Relaxed point defects in InAlN2 (Pna21)

Each is one defect in a periodic cell, named by the atoms that it adds and removes. Nearby atoms may have rearranged, and its site needn't be the most stable one. Unless it was free, the lattice is the bulk crystal's, which may come from another functional.

C in place of one N atom (Al16CIn16N31, charge +1, atomic moments summing to 1.3 μB), loosely relaxed in r2SCAN:
64
Lattice="-5.714 -6.6458 5.3594 5.714 -6.6458 5.3594 -5.714 6.6458 5.3594" pbc="T T T"
N -2.307 2.358 2.168
In -0.591 -0.872 2.667
N -0.331 -4.006 4.575
N -3.195 0.681 4.568
N -3.451 -2.353 4.858
N -0.593 -0.969 4.851
In -5.226 -5.857 5.264
In 3.359 -4.14 5.346
In -5.194 0.814 5.349
In 0.522 -5.823 5.361
In -2.327 -4.143 5.359
Al -5.272 -2.497 5.363
Al 0.446 -2.489 5.366
Al -2.432 -0.835 5.368
In -2.358 2.491 5.369
Al -5.272 4.15 5.366
N 3.157 -7.34 7.242
N -5.377 -2.649 7.249
N 0.346 -2.628 7.245
N -2.533 -0.684 7.247
N -2.494 -7.332 7.26
N -5.373 4.005 7.252
N 0.589 -5.669 7.535
N -2.217 -4.268 7.532
N -5.115 0.983 7.527
N -7.973 2.347 7.549
N -2.266 2.346 7.54
C -5.062 -5.688 7.558
In 2.322 -9.163 8.043
In -3.372 -9.139 8.039
In -0.49 -7.479 8.042
In -3.369 -2.507 8.035
In -6.229 -0.802 8.04
In -0.534 -0.826 8.006
Al -3.151 -5.787 8.099
Al 2.405 -5.812 8.05
Al -6.25 -4.069 8.076
Al -0.409 -4.144 8.052
Al -3.293 0.837 8.052
Al -6.151 2.486 8.06
N -0.344 -10.661 9.933
N -6.063 -4.014 9.934
N -0.324 -4.01 9.935
N -8.912 0.683 9.943
N -3.196 0.684 9.931
N -3.155 -5.952 9.966
N -3.449 -8.979 10.212
N -0.587 -7.636 10.218
N -3.459 -2.355 10.207
N -9.162 -2.341 10.224
N -6.306 -0.982 10.21
N -0.615 -1.003 10.198
Al -2.405 -7.487 10.744
In -5.169 -5.827 10.711
In -2.314 -4.125 10.735
Al -5.274 -2.489 10.73
Al -8.128 -0.838 10.734
Al -2.442 -0.842 10.719
N -2.507 -7.332 12.625
N -5.38 -2.65 12.607
N -5.118 -5.672 12.893
In -3.394 -9.123 13.405
Al -3.292 -5.809 13.407
Al -6.156 -4.165 13.401

C in place of one N atom (Al16CIn16N31, charge +3), loosely relaxed in r2SCAN:
64
Lattice="-5.714 -6.6458 5.3594 5.714 -6.6458 5.3594 -5.714 6.6458 5.3594" pbc="T T T"
N -2.275 2.405 2.18
In -0.582 -0.871 2.715
N -0.339 -3.977 4.562
N -3.201 0.734 4.579
N -3.494 -2.241 4.731
In -2.408 -4.057 4.839
N -0.626 -0.968 4.885
Al -5.296 -2.411 5.03
In -5.239 -5.83 5.351
In 0.502 -5.79 5.354
In 3.339 -4.118 5.364
Al 0.416 -2.469 5.394
Al -2.447 -0.788 5.369
In -5.187 0.825 5.388
In -2.396 2.547 5.397
Al -5.293 4.2 5.395
N 3.208 -7.264 7.224
C -2.951 -3.966 7.18
N -2.575 -7.322 7.273
N 0.336 -2.629 7.276
N -2.584 -0.659 7.251
N -5.384 4.037 7.264
N 0.632 -5.681 7.534
N -5.142 1.007 7.541
N -2.284 2.371 7.55
N -5.177 -5.658 7.551
N -8.018 2.38 7.585
N -2.018 -4.428 7.717
In 2.285 -9.048 7.863
In -0.568 -7.411 7.999
Al -6.144 2.519 8.025
In -3.403 -9.172 8.066
Al 2.438 -5.792 8.063
In -3.909 -2.102 8.08
In -0.604 -0.852 8.056
In -6.326 -0.733 8.076
Al -3.313 0.89 8.058
Al -3.494 -6.054 8.189
Al -6.274 -4.317 8.198
Al -0.148 -4.149 8.172
N -8.966 0.69 9.92
N -3.221 0.72 9.929
N -0.362 -10.645 9.967
N -3.245 -5.938 9.993
N -6.091 -3.997 9.987
N -0.337 -3.996 9.997
N -3.48 -8.966 10.232
N -0.64 -7.573 10.203
N -9.195 -2.306 10.228
N -3.509 -2.308 10.236
N -0.626 -0.969 10.218
N -6.358 -0.934 10.26
Al -2.452 -7.473 10.747
In -2.365 -4.1 10.706
Al -8.182 -0.803 10.747
Al -2.436 -0.788 10.709
In -5.258 -5.822 10.793
Al -5.348 -2.458 10.765
N -2.538 -7.304 12.612
N -5.453 -2.615 12.64
N -5.181 -5.683 12.931
In -3.378 -9.088 13.427
Al -3.363 -5.813 13.388
Al -6.189 -4.16 13.422

C in place of one N atom (Al16CIn16N31, atomic moments summing to 0.6 μB), loosely relaxed in r2SCAN:
64
Lattice="-5.714 -6.6458 5.3594 5.714 -6.6458 5.3594 -5.714 6.6458 5.3594" pbc="T T T"
N -2.293 2.355 2.181
In -0.589 -0.816 2.666
N -0.33 -4.002 4.571
N -3.194 0.678 4.572
N -3.452 -2.357 4.867
N -0.6 -0.979 4.86
In -5.181 -5.864 5.339
In 0.52 -5.819 5.363
In -2.333 -4.16 5.35
In 3.383 -4.145 5.354
Al -5.275 -2.515 5.373
Al 0.442 -2.484 5.366
Al -2.426 -0.84 5.374
In -5.195 0.813 5.354
In -2.363 2.5 5.379
Al -5.284 4.167 5.364
N 3.144 -7.342 7.242
N 0.351 -2.628 7.246
N -2.489 -7.327 7.254
N -5.388 -2.674 7.263
N -2.537 -0.683 7.252
N -5.384 4.021 7.252
C -5.083 -5.682 7.512
N 0.59 -5.665 7.539
N -2.213 -4.265 7.528
N -5.12 0.982 7.533
N -7.97 2.348 7.532
N -2.269 2.346 7.55
In 2.327 -9.163 8.045
In -3.379 -9.13 8.033
In -0.499 -7.475 8.045
In -3.377 -2.51 8.035
In -6.232 -0.819 8.041
In -0.527 -0.817 8.013
Al -3.194 -5.775 8.062
Al 2.406 -5.812 8.051
Al -6.22 -4.13 8.123
Al -0.41 -4.14 8.053
Al -3.296 0.836 8.057
Al -6.152 2.495 8.053
N -0.333 -10.671 9.924
N -3.153 -5.957 9.944
N -0.322 -4.011 9.937
N -8.887 0.675 9.903
N -3.2 0.688 9.937
N -6.08 -3.993 9.982
N -3.447 -8.985 10.209
N -0.581 -7.642 10.223
N -3.465 -2.353 10.209
N -9.168 -2.337 10.224
N -6.301 -0.975 10.215
N -0.62 -1.001 10.178
Al -2.405 -7.487 10.732
In -5.176 -5.82 10.68
In -2.322 -4.129 10.719
Al -5.281 -2.481 10.747
Al -8.128 -0.83 10.725
Al -2.434 -0.842 10.717
N -2.505 -7.336 12.608
N -5.378 -2.646 12.622
N -5.113 -5.671 12.87
In -3.385 -9.129 13.404
Al -3.287 -5.813 13.392
Al -6.149 -4.17 13.404

C in place of one N atom (Al16CIn16N31, charge +2, atomic moments summing to 0.7 μB), loosely relaxed in r2SCAN:
64
Lattice="-5.714 -6.6458 5.3594 5.714 -6.6458 5.3594 -5.714 6.6458 5.3594" pbc="T T T"
N -2.26 2.4 2.184
In -0.567 -0.847 2.707
N -0.342 -3.975 4.541
N -3.204 0.746 4.573
N -3.518 -2.216 4.681
N -0.64 -0.972 4.881
In -2.407 -4.032 4.971
Al -5.303 -2.4 5.005
In -5.225 -5.822 5.348
In 0.497 -5.781 5.345
In 3.342 -4.124 5.368
Al 0.404 -2.477 5.391
Al -2.466 -0.788 5.354
In -5.193 0.823 5.392
In -2.402 2.555 5.396
Al -5.294 4.203 5.397
N 3.211 -7.269 7.218
C -2.715 -3.843 7.154
N -2.606 -0.655 7.237
N -2.591 -7.327 7.282
N 0.318 -2.645 7.277
N -5.389 4.047 7.265
N 0.642 -5.678 7.526
N -5.15 1.02 7.54
N -8.016 2.369 7.534
N -5.149 -5.642 7.552
N -2.293 2.37 7.551
In 2.303 -9.077 7.851
N -2.079 -4.542 7.929
In -0.573 -7.405 7.976
In -3.926 -2.189 8.005
Al -6.165 2.524 8.014
In -3.411 -9.167 8.076
Al 2.44 -5.794 8.056
In -0.626 -0.86 8.051
In -6.28 -0.763 8.081
Al -3.326 0.881 8.055
Al -3.447 -6.002 8.206
Al -6.251 -4.302 8.193
Al -0.197 -4.174 8.168
N -8.954 0.706 9.916
N -3.22 0.722 9.928
N -0.368 -10.639 9.958
N -3.289 -5.973 10.032
N -6.097 -3.996 9.989
N -0.31 -3.992 10.002
N -3.484 -8.979 10.247
N -0.656 -7.569 10.19
N -9.196 -2.296 10.227
N -3.518 -2.305 10.207
N -0.628 -0.961 10.217
N -6.365 -0.925 10.276
In -2.371 -4.11 10.649
Al -2.447 -0.798 10.7
Al -2.463 -7.48 10.765
In -5.275 -5.827 10.805
Al -5.342 -2.452 10.754
Al -8.187 -0.79 10.754
N -2.523 -7.315 12.632
N -5.451 -2.619 12.631
N -5.185 -5.688 12.942
In -3.388 -9.095 13.426
Al -3.349 -5.804 13.389
Al -6.194 -4.161 13.414

C in place of one N atom (Al40CIn40N79, charge -1), relaxed in r2SCAN:
160
Lattice="0 13.2915 0 5.714 6.6458 -10.7188 -11.428 6.6458 -5.3594" pbc="T T T"
N -2.46 12.592 -14.184
N -5.402 17.334 -14.186
N -2.522 19.242 -14.186
N -5.384 23.923 -14.197
C -5.118 14.262 -13.88
N -2.222 15.642 -13.902
N -5.117 20.914 -13.903
N -2.26 22.282 -13.905
In -3.391 10.809 -13.418
In -6.224 12.492 -13.413
In -0.489 12.459 -13.4
Al -3.257 14.116 -13.384
Al -6.176 15.797 -13.382
Al -0.413 15.786 -13.392
In -3.397 17.406 -13.415
In -6.243 19.13 -13.399
In -0.525 19.109 -13.406
Al -3.29 20.768 -13.393
Al -6.148 22.424 -13.392
Al -0.433 22.421 -13.393
N -0.334 9.282 -11.51
N -3.149 13.98 -11.485
N 2.522 13.979 -11.509
N -0.325 15.933 -11.508
N -6.085 15.967 -11.484
N -3.195 20.623 -11.508
N 2.519 20.623 -11.512
N -6.051 22.573 -11.508
N 2.266 10.943 -11.228
N -3.454 10.951 -11.229
N -6.328 12.294 -11.199
N -0.583 12.307 -11.222
N -3.46 17.594 -11.229
N 2.26 17.593 -11.233
N -6.315 18.974 -11.22
N -0.596 18.957 -11.227
In -5.194 14.116 -10.812
In 3.397 9.141 -10.714
In -2.337 9.152 -10.736
Al -5.283 10.804 -10.709
Al 0.442 10.798 -10.71
Al -8.142 12.455 -10.707
Al -2.411 12.454 -10.706
Al 3.291 12.458 -10.713
In 0.523 14.114 -10.728
In -8.066 15.798 -10.719
In -2.33 15.801 -10.728
In 3.381 15.799 -10.727
Al -5.287 17.461 -10.703
Al 0.439 17.45 -10.711
Al -8.141 19.108 -10.712
Al -2.425 19.101 -10.716
Al 3.297 19.101 -10.714
In -5.193 20.763 -10.723
In 0.526 20.756 -10.724
In -8.051 22.445 -10.729
N 3.167 5.954 -8.835
N -5.373 10.647 -8.824
N 0.324 10.654 -8.829
N -8.248 12.605 -8.822
N -2.519 12.6 -8.824
N 3.185 12.615 -8.831
N -5.377 17.307 -8.82
N 0.334 17.296 -8.83
N -8.235 19.252 -8.833
N -2.521 19.253 -8.832
N -7.974 8.991 -8.554
N -2.265 8.987 -8.553
N -5.121 14.274 -8.585
N -5.12 7.625 -8.545
N 0.585 7.624 -8.547
N 3.41 9.017 -8.539
N 0.591 14.272 -8.548
N -7.982 15.637 -8.54
N -2.263 15.637 -8.547
N 3.451 15.636 -8.549
In -6.233 12.481 -8.076
Al -3.303 14.126 -8.05
In -0.521 19.115 -8.052
Al -3.294 7.479 -8.033
Al 2.419 7.481 -8.034
Al -6.151 9.134 -8.026
Al -0.441 9.134 -8.033
In -9.094 10.785 -8.039
In -3.379 10.786 -8.048
In 2.322 10.802 -8.045
In -0.524 12.472 -8.049
Al -9.01 14.127 -8.026
Al 2.418 14.132 -8.035
Al -6.148 15.775 -8.044
Al -0.439 15.782 -8.033
In -9.095 17.439 -8.042
In -3.378 17.435 -8.05
In 2.339 17.441 -8.048
In -6.24 19.12 -8.044
Al -9.006 20.772 -8.034
N -8.896 7.32 -6.168
N -0.343 9.286 -6.15
N -3.204 13.973 -6.163
N 2.516 13.981 -6.153
N -6.05 15.926 -6.155
N -0.342 15.931 -6.152
N -3.196 7.329 -6.149
N 2.511 7.329 -6.146
N -6.057 9.282 -6.145
N -8.911 13.974 -6.143
N 2.253 4.3 -5.87
N -0.599 5.666 -5.873
N -9.172 10.942 -5.862
N -3.454 10.946 -5.872
N 2.25 10.959 -5.867
N -6.314 12.309 -5.883
N -0.601 12.315 -5.874
N -9.166 17.593 -5.865
N -3.448 17.591 -5.873
N -6.301 18.953 -5.872
Al 0.432 4.157 -5.356
Al -2.422 5.81 -5.353
In -5.198 7.465 -5.365
In 0.516 7.466 -5.368
In -8.065 9.129 -5.355
In -2.341 9.148 -5.367
Al -11.005 10.801 -5.351
Al -5.282 10.803 -5.358
Al 0.429 10.806 -5.352
Al -8.138 12.45 -5.352
Al -2.427 12.458 -5.36
In -10.91 14.113 -5.36
In -5.2 14.105 -5.373
In 0.519 14.114 -5.372
In -8.051 15.795 -5.365
In -2.342 15.786 -5.376
Al -5.273 17.443 -5.356
Al -11 17.453 -5.355
In -10.903 7.467 -5.306
Al -8.13 19.105 -5.349
N -5.356 3.992 -3.473
N 0.338 4.008 -3.476
N -2.515 5.959 -3.47
N -5.359 10.659 -3.473
N 0.337 10.653 -3.473
N -2.518 12.612 -3.48
N -5.102 7.624 -3.188
N 0.594 7.624 -3.191
N -2.257 8.99 -3.192
N -5.12 14.262 -3.193
N 0.6 14.274 -3.205
N -2.259 15.627 -3.203
Al -0.433 2.487 -2.678
In -3.363 4.134 -2.684
In -0.516 5.823 -2.686
Al -3.282 7.48 -2.672
Al -0.433 9.135 -2.674
In -3.365 10.797 -2.688
In -0.517 12.479 -2.687
Al -3.292 14.124 -2.676
N -0.341 2.649 -0.812
N -0.336 9.278 -0.794
N -0.599 5.674 -0.514
N -0.606 12.298 -0.54

Zn in place of one Al atom (Al15In16N32Zn, charge -1), relaxed in r2SCAN:
64
Lattice="-5.714 -6.6458 5.3594 5.714 -6.6458 5.3594 -5.714 6.6458 5.3594" pbc="T T T"
N -2.267 2.345 2.184
In -0.526 -0.819 2.675
N -0.316 -4.009 4.569
N -3.191 0.681 4.571
N -3.325 -2.351 4.82
N -0.571 -0.966 4.852
In -5.198 -5.814 5.357
In 0.523 -5.827 5.354
In -2.326 -4.143 5.352
In 3.389 -4.141 5.356
Zn -5.273 -2.477 5.372
Al 0.438 -2.485 5.368
Al -2.398 -0.836 5.364
In -5.197 0.813 5.351
In -2.356 2.503 5.353
Al -5.28 4.162 5.371
N -2.537 -7.326 7.249
N 3.193 -7.324 7.247
N 0.333 -2.636 7.25
N -2.509 -0.676 7.25
N -5.378 4.009 7.253
N -5.381 -2.63 7.379
N -5.126 -5.664 7.541
N 0.6 -5.661 7.528
N -2.256 -4.306 7.539
N -5.117 0.983 7.534
N -7.969 2.338 7.525
N -2.277 2.347 7.52
In -3.377 -9.145 8.042
In 2.332 -9.149 8.046
In -0.527 -7.467 8.042
Al 2.419 -5.812 8.05
In -3.381 -2.497 8.027
In -6.239 -0.819 8.033
In -0.518 -0.817 8.044
Al -3.295 0.835 8.05
Al -6.148 2.487 8.048
Al -3.301 -5.805 8.051
Al -6.155 -4.153 8.075
Al -0.433 -4.157 8.05
N -0.391 -10.748 9.891
N -3.222 -5.94 9.93
N -0.329 -3.995 9.929
N -8.907 0.684 9.931
N -3.202 0.676 9.929
N -6.072 -4.013 9.959
N -3.454 -8.982 10.22
N -0.662 -7.515 10.175
N -9.172 -2.337 10.208
N -3.451 -2.346 10.224
N -6.318 -0.972 10.229
N -0.598 -0.986 10.22
Al -2.435 -7.455 10.724
In -5.2 -5.816 10.719
In -2.33 -4.143 10.707
Al -5.283 -2.487 10.727
Al -8.141 -0.831 10.731
Al -2.423 -0.835 10.728
N -2.532 -7.325 12.612
N -5.382 -2.642 12.611
N -5.115 -5.671 12.885
In -3.376 -9.144 13.387
Al -3.294 -5.806 13.409
Al -6.161 -4.169 13.401

Zn in place of one Al atom (Al15In16N32Zn, charge +1), loosely relaxed in r2SCAN:
64
Lattice="-5.714 -6.6458 5.3594 5.714 -6.6458 5.3594 -5.714 6.6458 5.3594" pbc="T T T"
N -2.251 2.346 2.2
In -0.513 -0.832 2.721
N -0.329 -4.042 4.571
N -3.17 0.663 4.57
N -3.224 -2.364 4.794
N -0.544 -0.925 4.895
In 0.556 -5.824 5.349
In -2.324 2.506 5.344
In -5.113 -5.941 5.43
In -2.291 -4.18 5.381
In 3.329 -4.112 5.399
Al 0.365 -2.507 5.4
Al -2.358 -0.83 5.383
In -5.105 0.824 5.386
Al -5.256 4.131 5.391
Zn -4.98 -2.487 5.564
N -2.55 -7.346 7.239
N 3.228 -7.319 7.257
N 0.302 -2.632 7.289
N -2.503 -0.677 7.257
N -5.387 4.004 7.262
N -5.113 -5.661 7.549
N 0.613 -5.669 7.545
N -5.346 -2.624 7.452
N -5.115 0.958 7.537
N -7.966 2.324 7.528
N -2.283 2.36 7.505
N -2.248 -4.326 7.558
In -0.513 -7.474 7.916
In 2.367 -9.149 8.019
In -0.516 -0.79 8.047
Al -3.267 0.839 8.046
In -3.395 -9.155 8.074
Al -3.273 -5.828 8.062
Al 2.44 -5.824 8.05
Al -6.142 -4.16 8.095
Al -0.432 -4.172 8.067
In -3.316 -2.501 8.073
In -6.261 -0.821 8.056
Al -6.155 2.482 8.051
N -0.721 -9.821 9.738
N -0.886 -8.284 9.921
N -3.149 -6.017 9.945
N -8.902 0.676 9.938
N -3.141 0.693 9.934
N -0.318 -4.056 9.954
N -6.031 -4.035 9.97
N -3.59 -9.051 10.238
N -9.162 -2.356 10.205
N -3.396 -2.352 10.229
N -6.303 -0.964 10.227
N -0.574 -0.987 10.219
Al -2.528 -7.616 10.718
In -2.321 -4.174 10.727
Al -5.235 -2.481 10.675
Al -8.13 -0.86 10.732
Al -2.394 -0.836 10.749
In -5.155 -5.803 10.792
N -5.309 -2.59 12.526
N -2.544 -7.331 12.588
N -5.154 -5.566 13.039
Al -6.199 -3.98 13.343
In -3.398 -9.152 13.395
Al -3.295 -5.793 13.42

Zn in place of one Al atom (Al15In16N32Zn, atomic moments summing to 0.8 μB), loosely relaxed in r2SCAN:
64
Lattice="-5.714 -6.6458 5.3594 5.714 -6.6458 5.3594 -5.714 6.6458 5.3594" pbc="T T T"
N -2.269 2.343 2.182
In -0.525 -0.816 2.676
N -0.318 -4.011 4.569
N -3.194 0.673 4.572
N -3.341 -2.348 4.819
N -0.568 -0.963 4.853
In -2.348 2.503 5.347
In -5.189 -5.808 5.361
In 0.528 -5.824 5.358
In -2.317 -4.146 5.355
In 3.363 -4.146 5.362
Zn -5.243 -2.485 5.384
Al 0.434 -2.487 5.37
Al -2.389 -0.835 5.372
In -5.179 0.816 5.362
Al -5.271 4.161 5.379
N 3.196 -7.325 7.247
N -2.539 -7.328 7.253
N 0.333 -2.64 7.253
N -2.509 -0.676 7.251
N -5.381 4.011 7.255
N -5.385 -2.613 7.367
N -5.124 -5.654 7.536
N 0.594 -5.668 7.54
N -2.259 -4.301 7.538
N -5.12 0.979 7.529
N -7.97 2.337 7.528
N -2.279 2.348 7.515
In -3.383 -9.148 8.04
In 2.342 -9.15 8.036
In -0.528 -7.475 8.003
Al -3.298 -5.803 8.048
Al 2.419 -5.817 8.049
Al -0.437 -4.158 8.049
In -3.376 -2.491 8.03
In -0.516 -0.818 8.033
Al -3.295 0.835 8.046
Al -6.149 2.489 8.048
Al -6.163 -4.152 8.07
In -6.249 -0.808 8.057
N -0.403 -10.71 9.88
N -3.198 -5.949 9.931
N -0.334 -4.004 9.935
N -8.912 0.688 9.935
N -3.199 0.677 9.927
N -6.061 -4.011 9.952
N -3.461 -8.995 10.218
N -0.672 -7.549 10.17
N -9.169 -2.34 10.211
N -3.447 -2.343 10.22
N -6.317 -0.969 10.238
N -0.593 -0.978 10.213
Al -2.465 -7.479 10.744
In -5.193 -5.816 10.717
In -2.337 -4.139 10.716
Al -5.277 -2.484 10.723
Al -8.142 -0.831 10.734
Al -2.422 -0.834 10.729
N -2.534 -7.327 12.621
N -5.375 -2.638 12.607
N -5.118 -5.665 12.891
In -3.381 -9.148 13.394
Al -3.296 -5.803 13.412
Al -6.168 -4.159 13.373

Cd in place of one In atom (Al16CdIn15N32, charge -1), relaxed in r2SCAN:
64
Lattice="-5.714 -6.6458 5.3594 5.714 -6.6458 5.3594 -5.714 6.6458 5.3594" pbc="T T T"
N -2.262 2.347 2.175
In -0.514 -0.809 2.646
N -0.338 -3.998 4.573
N -3.191 0.682 4.568
N -0.598 -0.979 4.844
N -3.452 -2.338 4.859
In 0.516 -5.818 5.349
In -2.356 -4.161 5.348
In 3.405 -4.153 5.346
Cd -5.198 -5.825 5.375
Al -5.286 -2.482 5.364
Al 0.432 -2.481 5.369
Al -2.414 -0.835 5.368
In -5.187 0.821 5.36
In -2.345 2.506 5.354
Al -5.285 4.155 5.36
N 3.184 -7.332 7.247
N -2.518 -0.679 7.249
N -5.373 4.003 7.248
N -2.517 -7.328 7.253
N -5.382 -2.633 7.253
N 0.334 -2.632 7.25
N 0.597 -5.664 7.529
N -2.259 -4.301 7.535
N -5.12 0.979 7.54
N -2.269 2.344 7.527
N -7.97 2.355 7.521
N -5.116 -5.662 7.653
In -3.377 -9.145 8.038
In 2.336 -9.147 8.038
In -0.521 -7.466 8.035
Al 2.422 -5.81 8.044
Al -0.435 -4.154 8.045
In -3.377 -2.5 8.025
In -6.241 -0.821 8.043
Al -3.297 -5.81 8.059
Al -6.147 -4.158 8.059
In -0.512 -0.803 8.062
Al -3.293 0.835 8.051
Al -6.15 2.493 8.052
N -0.369 -10.576 9.893
N -3.175 -5.958 9.944
N -6.068 -3.996 9.945
N -0.326 -4.026 9.927
N -8.825 0.681 9.892
N -3.201 0.681 9.931
N -3.455 -8.987 10.217
N -0.59 -7.603 10.216
N -3.47 -2.356 10.204
N -9.168 -2.343 10.21
N -0.65 -1.062 10.194
N -6.301 -0.98 10.22
Al -2.416 -7.481 10.729
In -5.191 -5.823 10.688
In -2.328 -4.136 10.706
Al -5.283 -2.488 10.731
Al -8.138 -0.824 10.722
Al -2.428 -0.848 10.719
N -2.517 -7.333 12.605
N -5.373 -2.629 12.607
N -5.114 -5.658 12.869
In -3.381 -9.145 13.388
Al -3.289 -5.807 13.406
Al -6.149 -4.151 13.406

Cd in place of one In atom (Al16CdIn15N32, charge +1, atomic moments summing to 1.4 μB), loosely relaxed in r2SCAN:
64
Lattice="-5.714 -6.6458 5.3594 5.714 -6.6458 5.3594 -5.714 6.6458 5.3594" pbc="T T T"
N -2.258 2.345 2.176
In -0.525 -0.83 2.681
N -0.345 -4.011 4.575
N -3.194 0.686 4.574
N -3.442 -2.339 4.853
N -0.59 -0.98 4.86
Cd -5.198 -5.806 5.412
In 0.528 -5.815 5.359
In 3.38 -4.161 5.367
In -2.342 -4.129 5.362
Al -5.252 -2.464 5.385
Al 0.431 -2.491 5.377
Al -2.412 -0.829 5.373
In -5.182 0.823 5.356
In -2.336 2.501 5.352
Al -5.25 4.133 5.392
N -2.524 -7.331 7.253
N 3.194 -7.327 7.254
N -5.377 -2.641 7.253
N 0.336 -2.636 7.256
N -2.519 -0.681 7.253
N -5.374 4.003 7.261
N 0.597 -5.661 7.538
N -2.269 -4.304 7.532
N -5.119 0.979 7.528
N -7.976 2.354 7.531
N -2.265 2.35 7.53
N -5.127 -5.678 7.624
In -3.376 -9.148 8.036
In 2.338 -9.139 8.033
In -0.522 -7.456 8.02
Al -0.443 -4.154 8.039
In -3.375 -2.499 8.025
In -6.232 -0.822 8.028
In -0.512 -0.805 8.007
Al -3.293 0.837 8.043
Al -6.153 2.487 8.048
Al -3.292 -5.817 8.061
Al 2.423 -5.809 8.051
Al -6.152 -4.154 8.064
N -0.357 -10.577 9.88
N -3.184 -5.964 9.943
N -6.053 -3.991 9.945
N -0.354 -4.001 9.928
N -8.855 0.683 9.885
N -3.193 0.689 9.927
N -3.447 -9.006 10.214
N -0.6 -7.624 10.199
N -9.164 -2.351 10.208
N -3.455 -2.344 10.201
N -0.635 -1.061 10.176
N -6.314 -0.953 10.206
Al -2.425 -7.487 10.733
In -5.196 -5.823 10.688
In -2.348 -4.146 10.715
Al -5.285 -2.474 10.728
Al -8.142 -0.854 10.74
Al -2.451 -0.829 10.741
N -2.515 -7.338 12.607
N -5.371 -2.618 12.602
N -5.119 -5.659 12.879
In -3.376 -9.152 13.388
Al -3.293 -5.808 13.365
Al -6.149 -4.144 13.364

Cd in place of one In atom (Al16CdIn15N32, charge +3), loosely relaxed in r2SCAN:
64
Lattice="-5.714 -6.6458 5.3594 5.714 -6.6458 5.3594 -5.714 6.6458 5.3594" pbc="T T T"
N -2.251 2.364 2.177
In -0.561 -0.91 2.755
N -4.039 -4.883 4.237
N -0.364 -4.039 4.588
N -3.184 0.727 4.582
N -3.38 -2.194 4.825
N -0.591 -1.01 4.883
In 0.483 -5.843 5.392
In -2.325 -3.959 5.417
Al 0.412 -2.506 5.402
Al -5.113 -2.425 5.414
Al -2.383 -0.755 5.403
In -5.184 0.781 5.373
In -2.334 2.464 5.402
Al -5.306 4.092 5.371
In 3.129 -4.176 5.45
Cd -5.378 -6.175 5.717
N 3.226 -7.29 7.225
N -5.357 -2.669 7.237
N -2.513 -7.337 7.272
N 0.349 -2.679 7.265
N -2.534 -0.669 7.271
N -5.388 3.976 7.259
N -2.255 -4.299 7.536
N -5.126 0.96 7.548
N 0.604 -5.695 7.552
N -8.012 2.374 7.56
N -2.248 2.366 7.626
N -5.11 -5.685 7.768
In 2.359 -9.068 8.01
In -6.234 -0.832 8.014
In -0.521 -0.84 7.977
In -3.419 -9.155 8.082
In -0.499 -7.469 8.1
Al -3.253 -5.805 8.087
Al 2.43 -5.811 8.062
Al -0.423 -4.184 8.065
Al -6.15 -4.14 8.081
In -3.36 -2.486 8.062
Al -3.301 0.83 8.066
Al -6.168 2.456 8.061
N 0.576 -10.81 9.616
N -0.328 -4.079 9.946
N -6.089 -3.969 9.95
N -3.199 0.674 9.947
N -3.116 -5.98 9.955
N -0.652 -1.124 10.11
N -3.46 -8.991 10.246
N -0.6 -7.733 10.25
N -3.459 -2.361 10.222
N -9.183 -2.348 10.236
N -6.299 -0.979 10.196
In -5.183 -5.842 10.517
In -2.321 -4.139 10.7
Al -5.254 -2.502 10.73
Al -2.424 -0.867 10.712
Al -2.414 -7.496 10.786
Al -7.961 -1.183 10.908
N -5.203 -5.732 12.645
N -5.372 -2.614 12.618
N -2.553 -7.293 12.697
Al -3.446 -5.724 13.175
Al -6.102 -4.223 13.189
In -3.398 -9.134 13.423

Cd in place of one In atom (Al16CdIn15N32, atomic moments summing to 0.7 μB), loosely relaxed in r2SCAN:
64
Lattice="-5.714 -6.6458 5.3594 5.714 -6.6458 5.3594 -5.714 6.6458 5.3594" pbc="T T T"
N -2.261 2.353 2.17
In -0.525 -0.808 2.65
N -0.329 -3.996 4.562
N -3.195 0.692 4.566
N -3.439 -2.334 4.849
N -0.59 -0.974 4.841
In 0.516 -5.81 5.346
In -2.35 2.517 5.347
Cd -5.199 -5.845 5.385
In 3.383 -4.164 5.355
In -2.329 -4.137 5.351
Al -5.248 -2.467 5.379
Al 0.436 -2.481 5.364
Al -2.409 -0.826 5.363
In -5.187 0.824 5.35
Al -5.282 4.162 5.365
N -2.524 -7.319 7.249
N 3.18 -7.324 7.242
N -5.379 -2.633 7.25
N 0.337 -2.627 7.244
N -2.521 -0.674 7.241
N -5.377 4.013 7.244
N 0.596 -5.654 7.527
N -2.26 -4.294 7.53
N -5.122 0.984 7.524
N -7.973 2.364 7.517
N -2.271 2.356 7.528
N -5.119 -5.663 7.631
In -3.384 -9.134 8.028
In 2.336 -9.138 8.028
In -0.525 -7.45 8.016
Al 2.421 -5.802 8.041
Al -0.438 -4.144 8.036
In -3.372 -2.493 8.026
In -6.237 -0.814 8.033
In -0.518 -0.804 8.036
Al -3.296 0.839 8.038
Al -6.152 2.499 8.04
Al -3.296 -5.801 8.055
Al -6.15 -4.152 8.058
N -0.362 -10.564 9.872
N -3.177 -5.957 9.939
N -6.072 -3.989 9.942
N -0.34 -4.012 9.923
N -8.848 0.714 9.895
N -3.202 0.686 9.921
N -3.442 -8.994 10.212
N -0.597 -7.625 10.198
N -9.175 -2.33 10.206
N -3.481 -2.349 10.2
N -6.317 -0.959 10.208
N -0.661 -1.042 10.178
Al -2.421 -7.479 10.73
In -5.194 -5.816 10.68
In -2.34 -4.131 10.704
Al -5.294 -2.476 10.724
Al -8.15 -0.819 10.726
Al -2.446 -0.847 10.719
N -2.517 -7.324 12.607
N -5.378 -2.615 12.601
N -5.117 -5.655 12.867
In -3.382 -9.138 13.386
Al -3.293 -5.791 13.389
Al -6.151 -4.147 13.36
